Relaxed structures from a DFT study of Fe on In's site at the intrinsic stacking fault on (111) in InP (F-43m)

They can include metastable forms, forms that only their symmetry keeps from distorting, and reference structures, such as a clean host or a free molecule. Many lattices were held, and may come from another functional. Learned potentials proposed many of the starting structures, and made any amorphous part.

A periodic cell with the fault and a point defect at one site (1 Fe, 95 In and 96 P atoms, net moment 5 μB), relaxed in r2SCAN:
192
Lattice="12.6145 -7.283 0 0 14.566 0 0 0 27.4822" pbc="T T T"
P 0.014 0.009 2.529
P 4.192 0.009 2.529
P 2.103 3.627 2.529
P 6.304 -3.64 2.557
P 10.512 -3.64 2.563
P 8.407 0.004 2.558
P 6.308 3.643 2.563
P 10.516 3.644 2.559
P -0.001 7.281 2.557
P 4.206 7.281 2.558
P 8.413 7.287 2.558
P 2.103 10.925 2.562
In 8.408 -4.851 3.419
In 2.103 -1.21 3.413
In 6.296 -1.206 3.4
In 10.509 -1.212 3.419
In 0.003 2.427 3.413
In 4.203 2.427 3.412
In 8.412 2.431 3.419
In 2.103 6.057 3.401
In 6.311 6.071 3.419
In 10.524 6.077 3.401
In 0.002 9.709 3.419
In 4.204 9.709 3.419
P 8.408 -4.854 5.996
P 2.103 -1.212 5.99
P 6.302 -1.21 5.981
P 10.511 -1.212 5.995
P 0.001 2.428 5.99
P 4.204 2.427 5.99
P 8.411 2.429 5.996
P 2.103 6.063 5.982
P 6.309 6.071 5.996
P 10.518 6.073 5.982
P 0 9.709 5.996
P 4.205 9.709 5.995
In 8.404 -2.424 6.848
In 8.415 4.859 6.849
In 2.103 8.491 6.849
In 10.513 -6.068 6.851
In 4.205 -2.427 6.851
In 2.102 1.214 6.853
In 6.307 1.215 6.851
In 10.512 1.214 6.858
In 0 4.855 6.851
In 4.205 4.855 6.851
In 6.307 8.498 6.858
In 0.001 12.139 6.851
P 10.512 -6.07 9.428
P 4.205 -2.428 9.428
P 8.408 -2.427 9.426
P 2.103 1.213 9.43
P 6.307 1.213 9.428
P 10.512 1.213 9.434
P 0 4.855 9.428
P 4.205 4.855 9.428
P 8.412 4.856 9.427
P 2.103 8.494 9.426
P 6.307 8.497 9.434
P 0 12.138 9.428
In 6.308 -3.64 10.296
In 10.511 -3.641 10.29
In 0 -0.001 10.294
In 4.205 0 10.294
In 8.409 -0.001 10.296
In 2.103 3.641 10.294
In 6.309 3.642 10.291
In 10.512 3.642 10.296
In 0.002 7.282 10.296
In 4.204 7.282 10.296
In 8.411 7.282 10.296
In 2.103 10.923 10.29
P 6.308 -3.641 12.879
P 10.513 -3.643 12.874
P 4.205 -0.001 12.876
P 8.409 -0.003 12.879
P 2.102 3.64 12.876
P 6.306 3.64 12.874
P 10.511 3.642 12.879
P 0.002 7.282 12.879
P 4.202 7.282 12.879
P 8.411 7.28 12.879
P 2.102 10.924 12.874
P 0 14.564 12.877
In 10.512 -6.07 13.741
In 8.413 -2.431 13.745
In 2.102 1.212 13.738
In 6.306 1.213 13.741
In 10.512 1.212 13.737
In 0 4.853 13.741
In 4.205 4.853 13.741
In 8.406 4.852 13.745
In 2.102 8.5 13.745
In 6.307 8.496 13.737
In 0.001 12.137 13.741
In 4.204 12.137 13.741
P 4.207 -2.428 16.324
P 8.42 -2.435 16.329
P 2.103 1.213 16.321
P 6.307 1.21 16.324
P 10.512 1.212 16.318
P 8.399 4.848 16.329
P 0.002 4.855 16.324
P 4.203 4.855 16.324
P 12.613 4.855 16.324
P 2.103 8.508 16.329
P 6.308 8.496 16.318
P 10.513 8.494 16.324
In 6.311 -3.643 17.178
In 10.524 -3.65 17.196
In 0.002 0 17.183
In 4.203 0 17.183
In 8.413 -0.004 17.178
In 2.103 3.638 17.183
In 6.296 3.634 17.196
In 10.509 3.639 17.178
In 0.001 7.285 17.178
In 4.204 7.285 17.178
In 8.407 7.279 17.178
In 2.103 10.937 17.196
P 10.535 -3.655 19.778
P 6.313 -3.644 19.753
P 0.001 0 19.76
P 4.204 0 19.76
P 8.414 -0.004 19.753
P 2.103 3.639 19.76
P 6.285 3.628 19.778
P 10.507 3.639 19.753
P 0.001 7.288 19.753
P 4.204 7.287 19.753
P 8.406 7.278 19.753
P 2.103 10.949 19.779
In 8.416 -4.859 20.613
In 6.309 -1.215 20.608
In 10.518 -1.218 20.612
In 8.405 2.424 20.612
In 2.103 6.07 20.608
In 6.303 6.065 20.612
In 10.512 6.068 20.608
In 0.001 9.716 20.612
In 4.205 9.716 20.612
In 2.103 -1.186 20.659
In 0.025 2.413 20.661
In 4.181 2.413 20.66
P 8.436 -4.864 23.188
P 6.306 -1.212 23.182
P 10.533 -1.229 23.187
P 8.386 2.419 23.187
P 2.103 6.067 23.182
P 6.288 6.053 23.188
P 10.515 6.07 23.182
P 0.005 9.737 23.187
P 4.202 9.737 23.187
P 2.104 -1.026 23.251
P 0.164 2.334 23.252
P 4.043 2.334 23.251
In 10.566 -6.065 24.034
In 4.176 -2.384 24.034
In 8.413 -2.428 24.036
Fe 2.104 1.213 24.046
In 6.256 1.218 24.034
In 10.513 1.215 24.037
In 0.023 4.808 24.034
In 4.183 4.808 24.034
In 8.408 4.855 24.037
In 2.104 8.5 24.036
In 6.309 8.497 24.037
In 0.031 12.182 24.034
P 2.103 1.214 26.414
P 10.519 -6.065 26.609
P 4.2 -2.422 26.608
P 8.41 -2.426 26.611
P 6.301 1.217 26.609
P 10.513 1.215 26.61
P 0.002 4.849 26.609
P 4.204 4.849 26.608
P 8.411 4.857 26.611
P 2.104 8.497 26.611
P 6.308 8.498 26.61
P 0.006 12.144 26.609
In 0.033 0.02 27.425
In 4.173 0.02 27.426
In 2.103 3.605 27.425
In 6.305 -3.637 27.463
In 10.513 -3.64 27.469
In 8.406 0.003 27.464
In 6.308 3.643 27.469
In 10.517 3.646 27.465
In 0.002 7.28 27.463
In 4.205 7.279 27.464
In 8.415 7.285 27.464
In 2.103 10.926 27.469

A periodic cell with the fault and a point defect at one site (1 Fe, 95 In and 96 P atoms, net moment 5 μB), relaxed in r2SCAN:
192
Lattice="12.6145 -7.283 0 0 14.566 0 0 0 27.4822" pbc="T T T"
P 6.309 -3.642 2.57
P 10.51 -3.64 2.565
P 0 0 2.567
P 4.205 0 2.566
P 8.411 -0.001 2.571
P 2.102 3.642 2.566
P 6.309 3.643 2.565
P 10.51 3.641 2.571
P 0 7.285 2.57
P 4.205 7.285 2.571
P 8.408 7.282 2.571
P 2.102 10.923 2.565
In 8.412 -4.856 3.432
In 12.612 -4.854 3.424
In 6.307 -1.213 3.428
In 10.515 -1.215 3.432
In 4.207 2.429 3.424
In 8.408 2.426 3.432
In 2.102 6.069 3.428
In 6.305 6.069 3.433
In 10.512 6.07 3.429
In 0 9.713 3.432
In 4.205 9.714 3.432
In 2.102 13.35 3.424
P 12.612 -4.855 6
P 6.307 -1.215 6.005
P 10.517 -1.216 6.011
P 4.206 2.429 6
P 8.404 2.423 6.011
P 12.613 2.434 6.011
P 2.102 6.07 6.005
P 6.301 6.067 6.011
P 10.511 6.068 6.006
P 4.205 9.717 6.011
P 8.415 9.706 6.011
P 2.102 13.35 6
In 2.102 1.214 6.848
In 10.519 -6.074 6.875
In 4.204 -2.419 6.874
In 8.411 -2.429 6.863
In 6.3 1.209 6.874
In 10.512 1.214 6.867
In 0.007 4.851 6.874
In 4.197 4.851 6.874
In 8.408 4.854 6.863
In 2.102 8.498 6.863
In 6.307 8.497 6.867
In -0.001 12.147 6.875
P 8.408 -2.428 9.437
P 2.102 1.213 9.418
P 10.511 1.214 9.444
P 8.409 4.854 9.438
P 2.102 8.496 9.437
P 6.307 8.496 9.444
P 10.527 -6.078 9.455
P 4.202 -2.413 9.453
P 6.293 1.206 9.453
P 0.012 4.845 9.453
P 4.191 4.846 9.453
P 0.001 12.155 9.454
In 6.304 -3.639 10.301
In 10.512 -3.643 10.297
In 0.026 0.014 10.347
In 4.18 0.013 10.343
In 8.405 0 10.301
In 2.102 3.613 10.344
In 6.306 3.64 10.297
In 10.515 3.645 10.302
In 0.001 7.278 10.301
In 4.203 7.278 10.301
In 8.414 7.283 10.302
In 2.101 10.924 10.297
P 6.287 -3.625 12.882
P 10.511 -3.642 12.875
P 8.385 0.007 12.882
P 0.168 0.096 12.943
P 4.05 0.09 12.938
P 2.103 3.458 12.939
P 6.308 3.641 12.875
P 10.533 3.659 12.883
P 0.004 7.255 12.882
P 4.199 7.256 12.882
P 8.436 7.291 12.883
P 2.102 10.923 12.875
In 10.567 -6.072 13.729
In 4.18 -2.383 13.729
In 8.406 -2.427 13.735
Fe 2.115 1.217 13.738
In 6.256 1.212 13.73
In 10.512 1.214 13.732
In 0.027 4.809 13.729
In 4.177 4.81 13.73
In 8.413 4.856 13.736
In 2.102 8.492 13.735
In 6.307 8.496 13.732
In 0.026 12.187 13.729
P 2.103 1.213 16.112
P 10.518 -6.071 16.31
P 4.202 -2.422 16.31
P 8.41 -2.429 16.315
P 6.3 1.211 16.31
P 10.512 1.213 16.312
P 0.004 4.849 16.31
P 4.199 4.849 16.31
P 8.407 4.854 16.315
P 2.102 8.498 16.315
P 6.307 8.496 16.312
P 0.002 12.144 16.309
In 0.032 0.018 17.13
In 4.172 0.018 17.131
In 2.102 3.603 17.131
In 6.304 -3.639 17.165
In 10.515 -3.644 17.166
In 8.406 0.001 17.165
In 6.303 3.639 17.166
In 10.514 3.644 17.165
In 0.001 7.278 17.165
In 4.203 7.278 17.165
In 8.413 7.283 17.165
In 2.102 10.928 17.166
P 10.512 -3.641 19.742
P 0.014 0.008 19.714
P 4.191 0.007 19.714
P 8.407 0.003 19.74
P 12.613 -0.004 19.741
P 2.102 3.626 19.714
P 6.307 3.641 19.742
P 10.516 3.642 19.741
P 4.206 7.279 19.74
P 8.412 7.286 19.741
P 2.102 10.924 19.742
P 6.303 10.925 19.741
In 8.408 -4.853 20.601
In 2.102 -1.212 20.597
In 6.296 -1.207 20.583
In 10.509 -1.214 20.6
In 0.001 2.427 20.597
In 4.203 2.427 20.596
In 8.411 2.431 20.6
In 2.102 6.056 20.583
In 6.31 6.069 20.6
In 10.523 6.075 20.583
In 0.002 9.708 20.601
In 4.203 9.708 20.6
P 8.409 -4.853 23.177
P 2.103 -1.212 23.174
P 6.302 -1.21 23.164
P 10.511 -1.213 23.177
P 0.001 2.428 23.174
P 4.204 2.428 23.173
P 8.411 2.43 23.177
P 2.103 6.063 23.164
P 6.309 6.07 23.177
P 10.519 6.073 23.164
P 0.001 9.709 23.178
P 4.205 9.71 23.177
In 10.512 -6.068 24.034
In 4.205 -2.427 24.034
In 8.405 -2.423 24.031
In 2.103 1.215 24.035
In 6.307 1.215 24.034
In 10.512 1.215 24.038
In 0 4.856 24.034
In 4.205 4.856 24.034
In 8.416 4.86 24.031
In 2.103 8.491 24.031
In 6.308 8.497 24.038
In 0.001 12.139 24.034
P 10.512 -6.069 26.612
P 4.205 -2.427 26.611
P 8.407 -2.425 26.61
P 2.103 1.215 26.612
P 6.308 1.215 26.612
P 10.512 1.215 26.615
P 0 4.856 26.611
P 4.205 4.857 26.612
P 8.413 4.858 26.61
P 2.103 8.494 26.61
P 6.308 8.497 26.615
P 0 12.139 26.612
In 6.308 -3.641 27.475
In 10.51 -3.639 27.469
In 0 0.001 27.472
In 4.205 0.001 27.471
In 8.41 0.001 27.475
In 2.103 3.643 27.471
In 6.31 3.644 27.469
In 10.513 3.642 27.475
In 0 7.284 27.475
In 4.205 7.284 27.475
In 8.41 7.284 27.475
In 2.103 10.922 27.469

A periodic cell with the fault and a point defect at one site (1 Fe, 95 In and 96 P atoms, net moment 5 μB), relaxed in r2SCAN:
192
Lattice="12.6145 -7.283 0 0 14.566 0 0 0 27.4822" pbc="T T T"
In 6.312 -3.644 0
In 6.303 3.639 0
In 0 7.288 0
P 6.317 -3.647 2.578
P 10.513 -3.64 2.574
P 0 0 2.57
P 4.205 -0.001 2.574
P 8.409 0 2.566
P 2.101 3.643 2.574
P 6.297 3.636 2.579
P 10.51 3.642 2.574
P 0 7.295 2.579
P 4.205 7.283 2.566
P 8.409 7.282 2.575
P 2.104 10.926 2.574
In 8.42 -4.861 3.447
In 2.101 -1.212 3.434
In 6.31 -1.216 3.429
In 10.512 -1.21 3.429
In 0 2.426 3.434
In 4.194 2.422 3.448
In 8.406 2.427 3.429
In 2.102 6.073 3.429
In 6.304 6.067 3.429
In 10.514 6.07 3.434
In 0 9.724 3.448
In 4.208 9.71 3.429
P 8.43 -4.867 6.03
P 2.101 -1.213 6.01
P 6.312 -1.217 6.004
P 10.512 -1.207 6.004
P -0.001 2.427 6.01
P 4.182 2.416 6.031
P 8.404 2.425 6.004
P 2.101 6.076 6.004
P 6.302 6.066 6.004
P 10.513 6.07 6.011
P -0.001 9.736 6.031
P 4.21 9.708 6.004
In 10.536 -6.082 6.909
In 4.206 -2.428 6.857
In 8.415 -2.43 6.865
In 2.077 1.2 6.911
In 6.301 1.211 6.865
In 10.512 1.221 6.865
In 0 4.857 6.857
In 4.199 4.852 6.865
In 8.408 4.855 6.857
In 2.102 8.504 6.865
In 6.312 8.495 6.865
In 0 12.167 6.91
P 4.205 -2.428 9.43
P 8.431 -2.443 9.44
P 6.281 1.203 9.44
P 10.515 1.242 9.44
P 4.182 4.839 9.44
P 0 4.856 9.43
P 8.409 4.855 9.43
P 2.099 8.525 9.44
P 6.331 8.486 9.44
P 10.669 -6.161 9.499
P 1.938 1.12 9.501
P -0.001 12.327 9.5
Fe 12.609 -7.28 10.299
In 10.537 -3.688 10.289
In 6.311 -3.643 10.29
In 4.15 0.001 10.288
In 8.409 0.001 10.294
In 2.076 3.594 10.289
In 6.302 3.639 10.29
In 10.54 3.688 10.289
In 0 7.288 10.29
In 4.204 7.283 10.294
In 8.462 7.284 10.289
In 2.073 10.972 10.288
P 0 0 12.674
P 6.306 -3.641 12.87
P 10.514 -3.648 12.868
P 4.199 0.001 12.868
P 8.41 0 12.874
P 2.101 3.635 12.868
P 6.31 3.642 12.87
P 10.517 3.646 12.868
P 0 7.28 12.87
P 4.205 7.283 12.874
P 8.416 7.284 12.869
P 2.098 10.929 12.868
In 10.544 -6.088 13.695
In 4.202 -2.426 13.726
In 8.411 -2.432 13.729
In 2.071 1.195 13.694
In 6.303 1.214 13.729
In 10.515 1.216 13.729
In 0 4.851 13.726
In 4.204 4.851 13.729
In 8.413 4.857 13.727
In 2.1 8.499 13.729
In 6.311 8.497 13.729
In 0 12.175 13.694
P 10.526 -6.077 16.285
P 4.208 -2.43 16.307
P 8.413 -2.43 16.31
P 2.091 1.206 16.285
P 6.306 1.212 16.31
P 10.514 1.216 16.31
P 0.001 4.856 16.308
P 4.204 4.853 16.31
P 8.409 4.853 16.308
P 2.104 8.499 16.31
P 6.311 8.495 16.31
P 0.001 12.152 16.284
In 10.517 -3.65 17.156
In 6.31 -3.643 17.167
In 0.002 -0.001 17.177
In 4.198 0 17.156
In 8.411 -0.001 17.167
In 2.1 3.633 17.156
In 6.307 3.64 17.167
In 10.519 3.648 17.156
In 0.001 7.284 17.167
In 4.206 7.282 17.166
In 8.42 7.283 17.156
In 2.099 10.931 17.156
P 6.308 -3.642 19.743
P 10.514 -3.646 19.736
P 4.202 0.001 19.735
P 8.411 -0.001 19.743
P 2.103 3.637 19.735
P 6.309 3.641 19.743
P 10.516 3.643 19.735
P 0.001 7.281 19.743
P 4.206 7.282 19.743
P 8.414 7.284 19.736
P 2.101 10.926 19.735
P 0.001 -0.001 19.75
In 8.411 -4.856 20.6
In 2.105 -1.216 20.605
In 6.306 -1.213 20.599
In 10.513 -1.218 20.599
In 0.001 2.429 20.605
In 4.206 2.427 20.6
In 8.414 2.429 20.599
In 2.104 6.065 20.599
In 6.312 6.07 20.599
In 10.512 6.068 20.605
In 0.001 9.71 20.6
In 4.203 9.712 20.599
P 8.411 -4.856 23.178
P 2.105 -1.215 23.182
P 6.307 -1.214 23.178
P 10.514 -1.216 23.178
P 0.001 2.428 23.182
P 4.206 2.427 23.177
P 8.411 2.428 23.178
P 2.103 6.067 23.178
P 6.31 6.069 23.178
P 10.512 6.068 23.182
P 0.001 9.71 23.177
P 4.205 9.711 23.178
In 10.512 -6.069 24.04
In 4.207 -2.429 24.044
In 8.41 -2.428 24.038
In 2.104 1.214 24.04
In 6.308 1.214 24.038
In 10.513 1.213 24.038
In 0.001 4.856 24.044
In 4.206 4.855 24.038
In 8.41 4.854 24.044
In 2.103 8.496 24.038
In 6.308 8.497 24.038
In 0.001 12.137 24.04
P 10.512 -6.069 26.618
P 4.208 -2.429 26.622
P 8.411 -2.428 26.615
P 2.103 1.214 26.617
P 6.307 1.214 26.615
P 10.513 1.215 26.615
P 0 4.859 26.622
P 4.205 4.855 26.615
P 8.407 4.854 26.622
P 2.102 8.498 26.615
P 6.309 8.497 26.615
P 0 12.138 26.617
In 10.512 -3.641 27.479
In 0.001 0 27.476
In 4.205 0 27.479
In 8.41 0 27.473
In 2.103 3.642 27.479
In 10.513 3.641 27.479
In 4.205 7.283 27.473
In 8.41 7.283 27.479
In 2.103 10.924 27.479

A periodic cell with the fault and a point defect at one site (1 Fe, 95 In and 96 P atoms, net moment 5 μB), relaxed in r2SCAN:
192
Lattice="12.6145 -7.283 0 0 14.566 0 0 0 27.4822" pbc="T T T"
P 6.303 -3.639 2.56
P 10.511 -3.642 2.562
P -0.001 0 2.564
P 4.205 0 2.562
P 8.409 0 2.569
P 2.102 3.641 2.562
P 6.31 3.643 2.56
P 10.511 3.641 2.562
P 0 7.278 2.56
P 4.204 7.283 2.569
P 8.409 7.283 2.562
P 2.102 10.924 2.562
In 8.406 -4.854 3.419
In 2.103 -1.214 3.422
In 6.306 -1.214 3.427
In 10.513 -1.215 3.427
In 0 2.428 3.422
In 4.207 2.429 3.42
In 8.41 2.428 3.427
In 2.102 6.068 3.427
In 6.308 6.069 3.427
In 10.511 6.068 3.422
In 0 9.707 3.419
In 4.204 9.712 3.427
P 8.407 -4.854 5.997
P 2.104 -1.215 5.999
P 6.307 -1.215 6.005
P 10.514 -1.214 6.005
P 0 2.428 5.999
P 4.208 2.429 5.997
P 8.409 2.428 6.005
P 2.101 6.069 6.005
P 6.308 6.067 6.005
P 10.511 6.068 5.999
P 0 9.707 5.997
P 4.206 9.711 6.005
In 10.51 -6.068 6.854
In 4.204 -2.427 6.868
In 8.411 -2.429 6.865
In 2.105 1.215 6.854
In 6.306 1.213 6.865
In 10.512 1.215 6.865
In 0.001 4.853 6.868
In 4.204 4.854 6.865
In 8.411 4.856 6.868
In 2.103 8.498 6.865
In 6.309 8.496 6.865
In 0 12.135 6.854
P 10.513 -6.069 9.429
P 4.203 -2.426 9.446
P 8.415 -2.43 9.442
P 2.104 1.214 9.43
P 6.305 1.211 9.443
P 10.513 1.217 9.442
P 0.002 4.851 9.446
P 4.202 4.853 9.443
P 8.414 4.857 9.446
P 2.104 8.501 9.442
P 6.312 8.494 9.442
P 0.001 12.137 9.429
In 6.308 -3.642 10.301
In 10.514 -3.65 10.311
In 0.002 -0.001 10.285
In 4.199 0.003 10.312
In 8.411 0 10.303
In 2.103 3.633 10.312
In 6.309 3.641 10.301
In 10.52 3.646 10.312
In 0.001 7.282 10.301
In 4.206 7.283 10.303
In 8.419 7.286 10.311
In 2.097 10.929 10.312
P 10.515 -3.657 12.897
P 6.307 -3.641 12.882
P 0.001 0 12.86
P 4.191 0.008 12.898
P 8.411 0 12.886
P 2.103 3.624 12.898
P 6.31 3.642 12.881
P 10.527 3.65 12.898
P 0.002 7.281 12.881
P 4.206 7.282 12.886
P 8.425 7.29 12.897
P 2.09 10.933 12.898
In 4.204 -2.427 13.742
In 8.413 -2.431 13.743
In 6.304 1.213 13.743
In 10.516 1.217 13.743
In 0.002 4.853 13.742
In 4.204 4.851 13.743
In 8.413 4.856 13.741
In 2.102 8.5 13.743
In 6.312 8.497 13.743
In 10.537 -6.083 13.784
In 2.078 1.199 13.788
In 0.001 12.167 13.787
P 4.204 -2.426 16.321
P 8.429 -2.444 16.323
P 6.283 1.206 16.324
P 10.519 1.238 16.323
P 4.187 4.837 16.324
P 0.001 4.853 16.32
P 8.412 4.856 16.32
P 2.098 8.522 16.323
P 6.331 8.49 16.323
P 10.665 -6.157 16.379
P 1.938 1.119 16.384
P 0 12.322 16.382
In 10.533 -3.687 17.168
In 6.31 -3.642 17.173
In 4.151 0.006 17.167
In 8.41 0.001 17.169
In 2.082 3.592 17.168
In 6.307 3.64 17.173
In 10.543 3.683 17.168
In 0.002 7.284 17.173
In 4.205 7.283 17.169
In 8.46 7.288 17.168
Fe 12.603 7.284 17.165
In 2.073 10.967 17.167
P 0.001 0 19.539
P 6.307 -3.641 19.747
P 10.514 -3.649 19.742
P 4.198 0.004 19.741
P 8.411 0 19.743
P 2.102 3.633 19.742
P 6.31 3.642 19.747
P 10.52 3.647 19.742
P 0.001 7.282 19.747
P 4.206 7.283 19.743
P 8.418 7.286 19.742
P 2.097 10.929 19.742
In 8.411 -4.855 20.604
In 2.07 -1.195 20.557
In 6.303 -1.211 20.597
In 10.513 -1.219 20.598
In 0 2.388 20.557
In 4.207 2.428 20.604
In 8.416 2.431 20.597
In 2.103 6.063 20.597
In 6.313 6.072 20.598
In 10.547 6.089 20.557
In 0.001 9.71 20.604
In 4.202 9.714 20.597
P 2.089 -1.206 23.143
P 0.001 2.412 23.143
P 10.526 6.077 23.143
P 8.409 -4.855 23.179
P 6.305 -1.211 23.174
P 10.511 -1.218 23.174
P 4.206 2.428 23.18
P 8.414 2.428 23.174
P 2.104 6.065 23.174
P 6.31 6.072 23.174
P 0.001 9.709 23.18
P 4.201 9.711 23.174
In 10.515 -6.071 24.027
In 4.193 -2.421 24.015
In 8.407 -2.427 24.035
In 2.1 1.212 24.028
In 6.311 1.216 24.035
In 10.514 1.21 24.035
In 0 4.841 24.016
In 4.209 4.856 24.035
In 8.423 4.863 24.016
In 2.102 8.493 24.035
In 6.305 8.499 24.035
In 0.001 12.141 24.028
P 10.513 -6.07 26.605
P 4.198 -2.424 26.596
P 8.407 -2.427 26.612
P 2.101 1.213 26.605
P 6.309 1.215 26.611
P 10.512 1.211 26.612
P 0 4.848 26.596
P 4.207 4.856 26.612
P 8.415 4.859 26.596
P 2.102 8.494 26.612
P 6.305 8.498 26.612
P 0 12.139 26.605
In 6.301 -3.638 27.464
In 10.512 -3.642 27.466
In 0 0 27.469
In 4.204 0.001 27.466
In 8.41 0 27.474
In 2.103 3.641 27.466
In 6.313 3.645 27.464
In 10.513 3.641 27.466
In 0 7.276 27.464
In 4.205 7.283 27.474
In 8.41 7.283 27.466
In 2.102 10.925 27.466

A periodic cell with the fault and a point defect at one site (1 Fe, 95 In and 96 P atoms, net moment 5 μB), relaxed in r2SCAN:
192
Lattice="12.6145 -7.283 0 0 14.566 0 0 0 27.4822" pbc="T T T"
P 0 0.001 2.358
P 6.307 -3.641 2.563
P 10.514 -3.648 2.56
P 4.198 0.003 2.56
P 8.41 0 2.562
P 2.101 3.634 2.56
P 6.309 3.642 2.563
P 10.518 3.646 2.56
P 0 7.282 2.563
P 4.205 7.283 2.563
P 8.417 7.285 2.56
P 2.097 10.93 2.56
In 8.41 -4.855 3.421
In 2.069 -1.194 3.376
In 6.303 -1.212 3.416
In 10.513 -1.219 3.416
In 0 2.389 3.376
In 4.205 2.428 3.421
In 8.414 2.431 3.416
In 2.102 6.064 3.416
In 6.312 6.071 3.416
In 10.546 6.089 3.376
In 0 9.711 3.421
In 4.201 9.714 3.416
P 8.409 -4.854 5.996
P 2.088 -1.205 5.962
P 6.305 -1.21 5.992
P 10.511 -1.217 5.992
P 0 2.412 5.962
P 4.206 2.429 5.996
P 8.413 2.429 5.992
P 2.104 6.066 5.992
P 6.31 6.073 5.992
P 10.526 6.078 5.962
P 0 9.71 5.996
P 4.201 9.712 5.992
In 10.515 -6.07 6.846
In 4.193 -2.42 6.834
In 2.1 1.213 6.846
In 0 4.842 6.834
In 8.422 4.863 6.834
In 0 12.142 6.846
In 8.406 -2.427 6.853
In 6.309 1.217 6.853
In 10.514 1.212 6.853
In 4.208 4.856 6.853
In 2.101 8.495 6.853
In 6.306 8.5 6.853
P 10.513 -6.069 9.423
P 4.199 -2.423 9.414
P 8.408 -2.426 9.429
P 2.101 1.214 9.423
P 6.308 1.216 9.429
P 10.512 1.214 9.429
P 0 4.85 9.414
P 4.206 4.857 9.429
P 8.415 4.86 9.415
P 2.102 8.497 9.429
P 6.306 8.499 9.429
P 0 12.141 9.423
In 6.301 -3.637 10.286
In 10.512 -3.641 10.289
In 0 0.001 10.291
In 4.204 0.001 10.289
In 8.41 0.001 10.293
In 2.102 3.642 10.289
In 6.313 3.646 10.286
In 10.513 3.643 10.289
In 0 7.277 10.286
In 4.205 7.284 10.293
In 8.411 7.284 10.289
In 2.102 10.926 10.289
P 6.304 -3.639 12.87
P 10.512 -3.64 12.872
P 0 0.001 12.874
P 4.204 0 12.872
P 8.409 0.001 12.875
P 2.101 3.643 12.872
P 6.309 3.644 12.87
P 10.511 3.643 12.872
P 0 7.281 12.87
P 4.204 7.284 12.875
P 8.41 7.283 12.872
P 2.103 10.926 12.872
In 10.511 -6.068 13.736
In 4.204 -2.427 13.74
In 8.408 -2.428 13.734
In 2.102 1.215 13.736
In 6.306 1.216 13.734
In 10.513 1.215 13.734
In -0.001 4.856 13.74
In 4.205 4.855 13.734
In 8.409 4.856 13.74
In 2.1 8.497 13.734
In 6.307 8.499 13.734
In -0.001 12.139 13.736
P 10.512 -6.068 16.319
P 4.207 -2.428 16.323
P 8.41 -2.428 16.317
P 2.103 1.215 16.319
P 6.306 1.215 16.317
P 10.513 1.216 16.317
P 0 4.859 16.323
P 4.204 4.855 16.317
P 8.407 4.855 16.323
P 2.102 8.499 16.317
P 6.308 8.498 16.317
P 0 12.139 16.318
In 6.311 -3.643 17.183
In 10.512 -3.641 17.179
In 0 0.001 17.176
In 4.205 0.001 17.179
In 8.41 0.001 17.173
In 2.103 3.642 17.179
In 6.303 3.64 17.183
In 10.513 3.642 17.179
In 0 7.288 17.183
In 4.205 7.284 17.173
In 8.41 7.284 17.179
In 2.102 10.926 17.179
P 8.41 0 19.749
P 4.205 7.283 19.749
P 6.317 -3.647 19.761
P 10.514 -3.64 19.756
P 0 0 19.753
P 4.205 -0.001 19.756
P 2.101 3.643 19.756
P 6.297 3.636 19.761
P 10.511 3.643 19.756
P 0 7.295 19.761
P 8.41 7.281 19.756
P 2.104 10.926 19.756
In 8.421 -4.861 20.629
In 2.101 -1.213 20.616
In 6.31 -1.216 20.611
In 10.513 -1.21 20.611
In 0 2.426 20.616
In 4.194 2.422 20.63
In 8.407 2.427 20.611
In 2.102 6.073 20.611
In 6.305 6.067 20.611
In 10.514 6.07 20.616
In 0 9.724 20.63
In 4.208 9.71 20.611
P 8.431 -4.867 23.212
P 2.101 -1.213 23.193
P 6.312 -1.217 23.187
P 10.513 -1.208 23.187
P 0 2.426 23.193
P 4.183 2.415 23.212
P 8.405 2.426 23.187
P 2.102 6.074 23.187
P 6.303 6.066 23.187
P 10.513 6.07 23.193
P 0 9.736 23.212
P 4.21 9.709 23.187
In 4.206 -2.428 24.042
In 8.415 -2.431 24.047
In 6.302 1.211 24.047
In 10.513 1.22 24.047
In 0 4.856 24.042
In 4.2 4.852 24.047
In 8.409 4.855 24.042
In 2.103 8.503 24.047
In 6.313 8.494 24.047
In 10.536 -6.083 24.091
In 2.079 1.2 24.093
In 0 12.166 24.093
P 4.203 -2.427 26.616
P 8.43 -2.443 26.621
P 6.283 1.204 26.622
P 10.516 1.24 26.622
P 4.185 4.839 26.622
P 0 4.853 26.616
P 8.411 4.856 26.616
P 2.098 8.523 26.622
P 6.331 8.488 26.621
P 10.669 -6.16 26.682
P 1.941 1.121 26.684
P 0 12.325 26.684
Fe 12.61 -7.28 27.465
In 10.534 -3.687 27.468
In 6.31 -3.642 27.47
In 4.152 0.005 27.468
In 8.41 0.001 27.471
In 2.08 3.594 27.468
In 6.305 3.64 27.471
In 10.542 3.685 27.468
In 0 7.286 27.471
In 4.205 7.283 27.471
In 8.461 7.287 27.468
In 2.072 10.968 27.468
